Relaxed surfaces of AuGaTe2 (P42/mbc)

Miller indices refer to the conventional cell with roughly a = 8.2 Å, c = 6.9 Å. A slab's termination, or an adsorbate's site, needn't be the most stable one. Unless it was free, the lattice is the bulk crystal's, which may come from another functional.

A (100) slab (8 Au, 8 Ga and 16 Te atoms), relaxed in r2SCAN+rVV10:
32
Lattice="6.6389 0 0 0 8.1326 0 0 0 29.8615" pbc="T T F"
Te 0 1.258 6.953
Te 3.319 6.423 7.461
Ga 1.649 0.027 8.654
Ga 4.99 0.027 8.654
Au 3.319 4.103 8.701
Au 0 3.001 8.904
Te 3.319 1.727 9.818
Te 0 6.928 10.337
Te 0 2.96 11.485
Te 3.319 5.885 11.74
Au 0 0.023 12.685
Au 3.319 0.166 12.804
Ga 1.678 4.247 13.03
Ga 4.961 4.247 13.03
Te 3.319 2.47 14.096
Te 0 5.293 14.796
Te 0 1.227 15.065
Te 3.319 6.536 15.765
Ga 1.678 0.181 16.831
Ga 4.961 0.181 16.831
Au 3.319 4.232 17.058
Au 0 4.089 17.177
Te 3.319 1.818 18.121
Te 0 7.027 18.377
Te 0 2.862 19.524
Te 3.319 5.794 20.043
Au 0 7.067 20.957
Au 3.319 0.037 21.161
Ga 1.649 4.093 21.208
Ga 4.99 4.093 21.208
Te 3.319 2.357 22.401
Te 0 5.324 22.908

A (110) slab (8 Au, 8 Ga and 16 Te atoms), relaxed in r2SCAN+rVV10 with the first 8 atoms held:
32
Lattice="6.6389 0 0 0 11.5012 0 0 0 25.7612" pbc="T T F"
Te 0 6.125 12.037
Te 3.319 11.127 12.037
Au 0 2.875 12.881
Au 3.319 2.875 12.881
Au 0 8.626 12.881
Au 3.319 8.626 12.881
Te 3.319 6.125 13.725
Te 0 11.127 13.725
Te 3.319 0.532 7.884
Te 0 5.219 7.884
Au 0 7.808 8.068
Au 3.319 9.444 8.068
Te 3.319 7.554 9.8
Te 0 9.698 9.8
Ga 1.729 0.122 9.978
Ga 4.909 0.122 9.978
Ga 1.59 5.629 9.978
Ga 5.049 5.629 9.978
Te 0 2.107 10.376
Te 3.319 3.643 10.376
Te 3.319 1.625 15.212
Te 0 4.126 15.212
Ga 1.735 6.11 15.829
Ga 4.904 6.11 15.829
Ga 1.585 11.142 15.829
Ga 5.054 11.142 15.829
Te 0 7.898 16.391
Te 3.319 9.354 16.391
Au 0 2.347 17.018
Au 3.319 3.404 17.018
Te 3.319 5.785 17.946
Te 0 11.467 17.946

A (101) slab (8 Au, 8 Ga and 16 Te atoms), relaxed in r2SCAN+rVV10 with the first 10 atoms held:
32
Lattice="8.1326 0 0 0 10.4983 0 0 0 24.9656" pbc="T T F"
Au 0 1.048 11.197
Au 4.066 6.298 11.197
Te 6.431 5.39 11.938
Te 2.895 10.229 12.273
Ga 4.066 2.098 12.483
Ga 0 7.347 12.483
Te 6.961 9.715 12.693
Te 2.365 4.055 13.028
Au 0 3.148 13.769
Au 4.066 8.397 13.769
Te 3.113 5.76 6.822
Ga 3.693 7.985 7.797
Te 2.348 10.254 7.785
Au 8.09 9.689 8.713
Au 3.884 4.3 8.83
Te 0.608 2.664 9.226
Te 5.757 8.66 9.352
Ga 3.963 0.052 9.868
Te 5.15 2.397 10.12
Te 1.639 7.068 10.373
Ga 1.892 4.427 10.476
Ga 5.959 5.018 14.49
Te 5.705 2.377 14.593
Te 1.083 7.048 14.846
Ga 8.029 9.393 15.098
Te 1.691 0.785 15.614
Te 4.675 6.782 15.74
Au 7.95 5.145 16.136
Au 4.024 10.254 16.253
Ga 7.759 1.46 17.169
Te 6.414 9.689 17.181
Te 7.179 3.685 18.143

A (211) slab (32 Au, 32 Ga and 64 Te atoms), relaxed in r2SCAN+rVV10 with the first 48 atoms held:
128
Lattice="13.2798 0 0 -3.3229 20.7321 0 0 0 27.0189" pbc="T T F"
Te 11.718 0.541 11.663
Te 11.943 4.957 11.716
Te 10.057 10.907 11.663
Te 10.281 15.323 11.716
Te 4.654 5.268 11.923
Au 2.488 6.777 11.915
Au 9.128 6.777 11.915
Te 0.323 8.285 11.906
Te 2.992 15.634 11.923
Au 0.827 17.143 11.915
Au 7.467 17.143 11.915
Te -1.339 18.651 11.906
Te 6.313 8.597 12.114
Te 4.652 18.963 12.114
Te 8.2 2.646 12.166
Te 6.538 13.012 12.166
Ga 4.149 2.79 12.712
Ga 10.789 2.79 12.712
Ga 2.487 13.156 12.712
Ga 9.127 13.156 12.712
Te 1.56 2.231 12.79
Te -0.102 12.597 12.79
Au 4.148 9.169 13.509
Au 10.788 9.169 13.509
Au 2.486 19.535 13.509
Au 9.126 19.535 13.509
Te 8.397 5.741 14.229
Te 6.736 16.107 14.229
Ga -0.832 5.182 14.307
Ga 5.808 5.182 14.307
Ga -2.493 15.548 14.307
Ga 4.147 15.548 14.307
Te 1.757 5.325 14.853
Te 1.982 9.74 14.905
Te 0.096 15.691 14.853
Te 0.321 20.107 14.905
Au 0.829 1.195 15.104
Au 7.469 1.195 15.104
Te 5.303 2.703 15.096
Te 7.973 10.052 15.113
Au -0.833 11.561 15.104
Au 5.807 11.561 15.104
Te 3.642 13.069 15.096
Te 6.311 20.418 15.113
Te 11.294 3.015 15.303
Te 9.632 13.381 15.303
Te 11.519 7.43 15.356
Te 9.857 17.796 15.356
Te -1.41 17.438 7.431
Te -0.12 6.732 7.484
Te 2.095 18.542 8.09
Te 2.418 4.069 8.229
Te 9.325 13.847 8.219
Te 10.264 3.361 8.257
Ga 11.053 5.721 8.431
Ga -1.736 15.081 8.357
Te 4.909 16.192 8.392
Te 8.384 0.47 8.548
Te 6.726 6.017 8.479
Te 7.171 10.552 8.48
Au 0.27 20.32 8.523
Te -0.055 10.631 8.606
Te 0.874 14.027 8.627
Te 3.4 8.314 8.739
Au 6.883 19.386 8.747
Au 11.056 12.027 8.767
Te 1.076 0.351 8.858
Au 12.568 2.335 8.875
Ga 4.132 5.883 8.855
Ga 2.334 16.105 8.988
Au 4.009 2.39 9.342
Au 5.103 11.929 9.324
Ga 5.884 8.423 9.438
Ga 4.351 18.711 9.429
Ga -0.75 8.256 9.461
Te 8.338 17.421 9.482
Ga -2.548 18.476 9.508
Te 9.889 7.782 9.597
Au 5.97 14.629 10.191
Au 0.829 4.39 10.306
Au 7.847 4.452 10.28
Au -0.768 14.475 10.663
Ga 9.097 0.429 11.088
Ga 0.802 10.744 11.055
Ga 7.459 10.753 11.106
Ga 2.506 0.365 11.157
Te 5.132 0.91 11.158
Te 3.354 11.297 11.172
Te 3.28 17.407 15.847
Te 4.825 7.061 15.861
Ga 0.86 7.543 15.931
Ga 7.451 7.606 15.862
Ga -0.825 17.95 15.913
Ga 5.832 17.959 15.964
Au 7.403 14.228 16.356
Au 2.11 3.52 16.739
Au 9.128 3.581 16.713
Au 0.664 14.075 16.827
Te 0.068 0.189 17.422
Ga 9.182 10.228 17.511
Te -1.704 11.282 17.537
Ga 2.283 9.992 17.59
Ga 0.75 20.281 17.581
Ga 7.384 20.447 17.558
Au 5.948 5.581 17.677
Au 1.531 16.775 17.695
Ga 4.301 12.598 18.031
Au 10.668 5.636 18.144
Ga 5.825 2.088 18.164
Te 8.881 7.62 18.161
Au -0.249 9.317 18.272
Au 8.858 16.677 18.252
Te 3.234 20.39 18.28
Te 5.76 14.676 18.392
Te 6.689 18.072 18.413
Te 3.231 1.954 18.54
Te 1.573 7.501 18.471
Au 6.364 8.384 18.496
Te -0.537 18.151 18.539
Ga 12.184 2.25 18.588
Te 1.725 12.512 18.627
Ga 8.37 13.622 18.662
Te 7.539 3.902 18.79
Te -0.307 4.61 18.762
Te 10.589 14.856 18.8
Te 4.539 10.161 18.929
Te 10.077 1.239 19.534
Te 8.044 11.266 19.588
